Relaxed structures from a DFT study of the etch step *WOF3 + *F → WOF4(g) (the W is an adatom, and takes F from the terrace) on W(110) with 8.0 F per nm² on its terrace

They can include metastable forms and reference structures, such as a clean host or a free molecule. Learned potentials proposed many of the starting structures, and made any amorphous part.

A slab (F12OW65), relaxed in r2SCAN+rVV10 with the first 32 atoms held:
78
Lattice="10.9511 0 0 -3.6504 10.3248 0 0 0 22.5" pbc="T T F"
W 0.913 1.291 6
W 3.65 1.291 6
W 6.388 1.291 6
W 9.126 1.291 6
W 0 3.872 6
W 2.738 3.872 6
W 5.475 3.872 6
W 8.213 3.872 6
W -0.913 6.453 6
W 1.825 6.453 6
W 4.563 6.453 6
W 7.301 6.453 6
W -1.825 9.034 6
W 0.913 9.034 6
W 3.65 9.034 6
W 6.388 9.034 6
W 0 0 8.235
W 2.738 0 8.235
W 5.476 0 8.235
W 8.213 0 8.235
W -0.913 2.581 8.235
W 1.825 2.581 8.235
W 4.563 2.581 8.235
W 7.301 2.581 8.235
W -1.825 5.162 8.235
W 0.913 5.162 8.235
W 3.65 5.162 8.235
W 6.388 5.162 8.235
W -2.738 7.744 8.235
W 0 7.744 8.235
W 2.738 7.744 8.235
W 5.475 7.744 8.235
W 3.64 1.281 10.433
W 5.466 3.87 10.428
W 7.332 6.48 10.423
W 6.38 1.295 10.456
W 9.126 1.305 10.475
W -0.009 3.874 10.537
W 2.738 3.871 10.465
W 8.23 3.876 10.478
W 1.834 6.435 10.454
W -0.921 6.467 10.519
W 4.569 6.457 10.457
W 0.903 9.022 10.472
W 3.645 9.033 10.473
W 6.389 9.038 10.464
W 0.897 1.293 10.566
W -1.845 9.056 10.577
W 6.378 5.145 12.532
W 5.479 0.036 12.617
W 4.555 2.543 12.579
W 0.131 7.73 12.639
W 2.685 7.692 12.633
W 5.464 7.669 12.602
W 4.56 10.313 12.572
W 2.876 0.07 12.696
W 1.907 2.61 12.674
W 7.291 2.604 12.665
W 0.933 5.228 12.659
W 9.931 2.57 12.785
W 3.674 5.137 12.763
W 9.102 5.177 12.764
W 8.053 7.681 12.762
W 7.108 10.294 12.769
F 1.127 3.819 14.208
F 4.103 7.829 14.212
F -0.743 8.833 14.155
F 3.193 10.291 14.21
F 2.078 1.183 14.253
F -2.222 6.54 14.343
F -3.214 9.091 14.314
F 10.459 1.345 14.358
F 9.554 3.911 14.359
F 4.565 2.479 14.679
W 5.598 4.203 14.729
O 3.915 4.961 14.742
F 7.043 2.741 14.836
F 6.583 5.281 15.856

A slab (F12OW65), relaxed in r2SCAN+rVV10 with the first 32 atoms held:
78
Lattice="10.9511 0 0 -3.6504 10.3248 0 0 0 22.5" pbc="T T F"
W 0.913 1.291 6
W 3.65 1.291 6
W 6.388 1.291 6
W 9.126 1.291 6
W 0 3.872 6
W 2.738 3.872 6
W 5.475 3.872 6
W 8.213 3.872 6
W -0.913 6.453 6
W 1.825 6.453 6
W 4.563 6.453 6
W 7.301 6.453 6
W -1.825 9.034 6
W 0.913 9.034 6
W 3.65 9.034 6
W 6.388 9.034 6
W 0 0 8.235
W 2.738 0 8.235
W 5.476 0 8.235
W 8.213 0 8.235
W -0.913 2.581 8.235
W 1.825 2.581 8.235
W 4.563 2.581 8.235
W 7.301 2.581 8.235
W -1.825 5.162 8.235
W 0.913 5.162 8.235
W 3.65 5.162 8.235
W 6.388 5.162 8.235
W -2.738 7.744 8.235
W 0 7.744 8.235
W 2.738 7.744 8.235
W 5.475 7.744 8.235
W 3.642 1.281 10.442
W 5.467 3.867 10.43
W 8.22 3.877 10.446
W 4.569 6.458 10.447
W 7.319 6.482 10.409
W 6.388 1.304 10.465
W 9.129 1.305 10.48
W 0.01 3.86 10.501
W 2.728 3.873 10.485
W 1.82 6.433 10.486
W -0.904 6.456 10.543
W 0.909 9.031 10.463
W 3.652 9.04 10.471
W 6.388 9.039 10.458
W 0.924 1.269 10.556
W -1.814 9.032 10.591
W 6.368 5.158 12.528
W 8.222 0.003 12.601
W 5.49 0.065 12.612
W 4.579 2.547 12.582
W 9.947 2.601 12.643
W 9.122 5.1 12.643
W 2.725 7.737 12.589
W 5.477 7.675 12.616
W 2.912 0.047 12.728
W 1.894 2.619 12.721
W 7.333 2.645 12.723
W 3.667 5.166 12.731
W 8.027 7.683 12.716
W 7.145 10.254 12.726
W 0.907 5.143 12.775
W 0.165 7.759 12.764
F -0.354 1.443 14.237
F -2.022 6.526 14.194
F 4.12 7.834 14.209
F 3.194 10.272 14.217
F 2.173 1.202 14.264
F 1.36 3.791 14.344
F -0.518 8.965 14.289
F -3.033 9.13 14.281
F 0.514 6.423 14.369
F 4.553 2.518 14.681
W 5.565 4.254 14.732
O 3.893 5.009 14.732
F 7.011 2.776 14.868
F 6.569 5.332 15.848

A slab (F12OW65), relaxed in r2SCAN+rVV10 with the first 32 atoms held:
78
Lattice="10.9511 0 0 -3.6504 10.3248 0 0 0 22.5" pbc="T T F"
W 0.913 1.291 6
W 3.65 1.291 6
W 6.388 1.291 6
W 9.126 1.291 6
W 0 3.872 6
W 2.738 3.872 6
W 5.475 3.872 6
W 8.213 3.872 6
W -0.913 6.453 6
W 1.825 6.453 6
W 4.563 6.453 6
W 7.301 6.453 6
W -1.825 9.034 6
W 0.913 9.034 6
W 3.65 9.034 6
W 6.388 9.034 6
W 0 0 8.235
W 2.738 0 8.235
W 5.476 0 8.235
W 8.213 0 8.235
W -0.913 2.581 8.235
W 1.825 2.581 8.235
W 4.563 2.581 8.235
W 7.301 2.581 8.235
W -1.825 5.162 8.235
W 0.913 5.162 8.235
W 3.65 5.162 8.235
W 6.388 5.162 8.235
W -2.738 7.744 8.235
W 0 7.744 8.235
W 2.738 7.744 8.235
W 5.475 7.744 8.235
W 2.721 3.859 10.433
W 4.564 6.448 10.418
W 0.914 9.024 10.441
W 6.415 9.06 10.433
W 3.64 1.277 10.474
W 6.381 1.291 10.475
W 9.128 1.29 10.467
W 5.458 3.879 10.458
W 8.216 3.881 10.469
W 1.835 6.449 10.467
W -0.916 6.454 10.539
W 7.319 6.456 10.475
W -1.833 9.047 10.522
W 3.658 9.04 10.458
W 0.89 1.309 10.58
W -0.015 3.875 10.565
W 4.558 2.634 12.621
W 7.304 2.573 12.564
W 3.643 5.143 12.634
W 6.383 5.202 12.639
W 2.768 7.735 12.627
W 5.465 7.728 12.555
W 4.546 10.24 12.62
W -0.767 10.307 12.643
W 1.786 10.287 12.634
W 1.952 2.646 12.686
W 1.002 5.199 12.697
W 0.046 7.804 12.658
W 9.847 2.551 12.773
W 9.029 5.153 12.774
W 8.188 7.759 12.761
W 7.137 10.258 12.765
F 6.82 0.134 14.222
F 2.018 1.092 14.155
F 5.937 2.613 14.202
F 1.095 3.73 14.231
F 0.302 6.442 14.242
F -0.462 1.351 14.314
F -2.236 6.503 14.344
F -3.105 9.126 14.342
F 9.502 3.919 14.36
O 3.641 5.176 14.614
W 4.717 6.663 14.744
F 6.257 5.382 14.836
F 2.998 7.694 14.83
F 5.451 7.689 16.109

A slab (F8W64), relaxed in r2SCAN+rVV10 with the first 32 atoms held:
72
Lattice="10.9511 0 0 -3.6504 10.3248 0 0 0 22.5" pbc="T T F"
W 0.913 1.291 6
W 3.65 1.291 6
W 6.388 1.291 6
W 9.126 1.291 6
W 0 3.872 6
W 2.738 3.872 6
W 5.475 3.872 6
W 8.213 3.872 6
W -0.913 6.453 6
W 1.825 6.453 6
W 4.563 6.453 6
W 7.301 6.453 6
W -1.825 9.034 6
W 0.913 9.034 6
W 3.65 9.034 6
W 6.388 9.034 6
W 0 0 8.235
W 2.738 0 8.235
W 5.476 0 8.235
W 8.213 0 8.235
W -0.913 2.581 8.235
W 1.825 2.581 8.235
W 4.563 2.581 8.235
W 7.301 2.581 8.235
W -1.825 5.162 8.235
W 0.913 5.162 8.235
W 3.65 5.162 8.235
W 6.388 5.162 8.235
W -2.738 7.744 8.235
W 0 7.744 8.235
W 2.738 7.744 8.235
W 5.475 7.744 8.235
W 4.565 6.456 10.432
W 0.898 9.044 10.445
W 3.654 9.037 10.437
W 3.623 1.301 10.482
W 6.379 1.293 10.453
W 9.132 1.28 10.458
W 2.73 3.883 10.459
W 5.479 3.863 10.454
W 8.235 3.854 10.466
W 7.326 6.444 10.467
W 1.818 6.469 10.459
W -1.839 9.043 10.533
W 6.407 9.017 10.469
W 0.889 1.306 10.581
W -0.002 3.874 10.593
W -0.913 6.45 10.559
W 6.393 5.173 12.536
W 2.849 0.011 12.648
W 7.291 2.468 12.627
W 4.563 2.683 12.639
W 3.681 5.229 12.566
W 5.458 7.694 12.575
W 2.775 7.772 12.568
W 1.8 10.295 12.567
W 4.521 10.264 12.563
W 1.987 2.689 12.742
W 0.039 7.825 12.679
W 9.846 2.496 12.766
W 9.004 5.117 12.754
W 1.082 5.25 12.751
W 8.189 7.725 12.782
W 7.159 10.233 12.778
F 2.083 1.134 14.209
F -0.412 1.333 14.32
F 5.944 2.621 14.257
F 1.232 3.81 14.31
F -1.284 3.923 14.305
F 0.27 6.454 14.262
F -2.275 6.448 14.361
F -3.134 9.079 14.373

A slab (F12OW65), relaxed in r2SCAN+rVV10 with the first 32 atoms held:
78
Lattice="10.9511 0 0 -3.6504 10.3248 0 0 0 22.5" pbc="T T F"
W 0.913 1.291 6
W 3.65 1.291 6
W 6.388 1.291 6
W 9.126 1.291 6
W 0 3.872 6
W 2.738 3.872 6
W 5.475 3.872 6
W 8.213 3.872 6
W -0.913 6.453 6
W 1.825 6.453 6
W 4.563 6.453 6
W 7.301 6.453 6
W -1.825 9.034 6
W 0.913 9.034 6
W 3.65 9.034 6
W 6.388 9.034 6
W 0 0 8.235
W 2.738 0 8.235
W 5.476 0 8.235
W 8.213 0 8.235
W -0.913 2.581 8.235
W 1.825 2.581 8.235
W 4.563 2.581 8.235
W 7.301 2.581 8.235
W -1.825 5.162 8.235
W 0.913 5.162 8.235
W 3.65 5.162 8.235
W 6.388 5.162 8.235
W -2.738 7.744 8.235
W 0 7.744 8.235
W 2.738 7.744 8.235
W 5.475 7.744 8.235
W 7.299 6.487 10.434
W 0.912 1.272 10.473
W 3.667 1.278 10.466
W 6.38 1.299 10.5
W 9.115 1.287 10.466
W -0.013 3.878 10.484
W 2.729 3.876 10.487
W 5.465 3.879 10.457
W 8.212 3.866 10.452
W -0.909 6.437 10.482
W 1.834 6.43 10.462
W 4.564 6.463 10.507
W -1.841 9.049 10.514
W 0.886 9.048 10.487
W 3.644 9.05 10.51
W 6.37 9.041 10.48
W 1.86 2.54 12.528
W 8.252 0.02 12.649
W 10.021 2.575 12.612
W 6.452 5.165 12.559
W 0.067 7.681 12.552
W 8.129 7.721 12.623
W 2.636 7.785 12.588
W 5.458 0.027 12.744
W 10.883 0.018 12.674
W 4.554 2.62 12.689
W 7.338 2.645 12.675
W 9.102 5.181 12.651
W 2.744 0.126 12.773
W 3.633 5.108 12.757
W 0.919 5.236 12.832
W 5.43 7.685 12.792
O 5.191 5.977 14.001
F -1.315 8.202 14.048
F 0.586 3.264 14.053
F 3.852 7.991 14.239
F 1.229 0.128 14.304
F 6.892 0.105 14.271
F -0.641 5.432 14.323
F 0.419 10.255 14.349
F 2.27 5.283 14.39
F 4.667 2.396 14.805
W 5.704 4.104 14.821
F 7.161 2.747 14.853
F 6.973 5.085 15.784
F 4.296 4.58 15.957

A slab (F12OW65), relaxed in r2SCAN+rVV10 with the first 32 atoms held:
78
Lattice="10.9511 0 0 -3.6504 10.3248 0 0 0 22.5" pbc="T T F"
W 0.913 1.291 6
W 3.65 1.291 6
W 6.388 1.291 6
W 9.126 1.291 6
W 0 3.872 6
W 2.738 3.872 6
W 5.475 3.872 6
W 8.213 3.872 6
W -0.913 6.453 6
W 1.825 6.453 6
W 4.563 6.453 6
W 7.301 6.453 6
W -1.825 9.034 6
W 0.913 9.034 6
W 3.65 9.034 6
W 6.388 9.034 6
W 0 0 8.235
W 2.738 0 8.235
W 5.476 0 8.235
W 8.213 0 8.235
W -0.913 2.581 8.235
W 1.825 2.581 8.235
W 4.563 2.581 8.235
W 7.301 2.581 8.235
W -1.825 5.162 8.235
W 0.913 5.162 8.235
W 3.65 5.162 8.235
W 6.388 5.162 8.235
W -2.738 7.744 8.235
W 0 7.744 8.235
W 2.738 7.744 8.235
W 5.475 7.744 8.235
W 3.681 9.048 10.443
W 0.907 1.292 10.513
W 3.63 1.308 10.493
W 6.363 1.316 10.458
W 9.121 1.3 10.483
W -0.005 3.843 10.456
W 2.742 3.868 10.495
W 5.473 3.873 10.518
W 8.22 3.854 10.503
W -0.884 6.439 10.458
W 1.833 6.457 10.466
W 4.556 6.476 10.453
W 7.305 6.455 10.476
W -1.794 9.022 10.479
W 0.929 9.034 10.458
W 6.405 9.022 10.489
W 8.151 0.021 12.527
W 5.421 0.001 12.561
W 0.879 5.118 12.621
W -1.81 5.151 12.625
W 6.33 5.232 12.568
W -2.653 7.656 12.623
W 2.802 7.799 12.63
W -0.896 10.218 12.628
W 7.308 10.291 12.63
W -0.904 2.572 12.719
W 1.848 2.629 12.731
W 3.696 5.211 12.734
W 5.567 7.732 12.7
W 7.283 2.431 12.796
W 4.546 2.558 12.774
W -0.002 7.735 12.768
F 7.659 4.682 14.096
F 5.635 9.495 14.091
F -2.26 10.277 14.239
F 0.472 2.398 14.287
F 8.733 2.408 14.333
F 3.15 2.495 14.347
F 7.058 7.456 14.267
F 5.931 2.598 14.365
W 2.008 6.38 14.748
F 0.644 4.956 14.803
O 3.442 5.292 14.771
F 0.207 7.59 14.806
F 2.953 8.12 14.805
F 1.799 6.595 16.62

A slab (F12OW65), relaxed in r2SCAN+rVV10 with the first 32 atoms held:
78
Lattice="10.9511 0 0 -3.6504 10.3248 0 0 0 22.5" pbc="T T F"
W 0.913 1.291 6
W 3.65 1.291 6
W 6.388 1.291 6
W 9.126 1.291 6
W 0 3.872 6
W 2.738 3.872 6
W 5.475 3.872 6
W 8.213 3.872 6
W -0.913 6.453 6
W 1.825 6.453 6
W 4.563 6.453 6
W 7.301 6.453 6
W -1.825 9.034 6
W 0.913 9.034 6
W 3.65 9.034 6
W 6.388 9.034 6
W 0 0 8.235
W 2.738 0 8.235
W 5.476 0 8.235
W 8.213 0 8.235
W -0.913 2.581 8.235
W 1.825 2.581 8.235
W 4.563 2.581 8.235
W 7.301 2.581 8.235
W -1.825 5.162 8.235
W 0.913 5.162 8.235
W 3.65 5.162 8.235
W 6.388 5.162 8.235
W -2.738 7.744 8.235
W 0 7.744 8.235
W 2.738 7.744 8.235
W 5.475 7.744 8.235
W 6.396 1.295 10.422
W 2.714 3.888 10.442
W 3.666 9.065 10.445
W 0.921 1.269 10.515
W 3.648 1.278 10.481
W 9.139 1.278 10.493
W -0.03 3.847 10.46
W 5.458 3.89 10.477
W 8.217 3.856 10.497
W -0.905 6.445 10.497
W 7.322 6.427 10.483
W 1.835 6.455 10.451
W 4.568 6.469 10.462
W -1.811 9.025 10.535
W 0.92 9.045 10.483
W 6.422 9.014 10.49
W 4.553 2.611 12.52
W 8.12 0.04 12.569
W 7.278 2.51 12.64
W 1.851 2.605 12.609
W 0.92 5.087 12.629
W 6.31 5.162 12.63
W 5.571 7.673 12.602
W 2.787 7.809 12.628
W 5.498 0.035 12.654
W 10.044 2.56 12.719
W -1.8 5.158 12.735
W -2.694 7.673 12.727
W 0.117 7.723 12.683
W -3.628 10.297 12.727
W 2.83 0.074 12.803
W 3.653 5.167 12.768
F 5.637 9.376 14.039
F 6.953 3.917 14.205
F -2.603 9.216 14.219
F -0.34 1.306 14.294
F 2.249 1.449 14.305
F 9.468 3.796 14.293
F -2.172 6.424 14.337
F 0.654 10.291 14.344
W 1.974 6.41 14.744
F 0.176 7.664 14.729
F 0.685 4.925 14.804
O 3.428 5.344 14.791
F 2.992 8.116 14.785
F 1.693 6.661 16.6
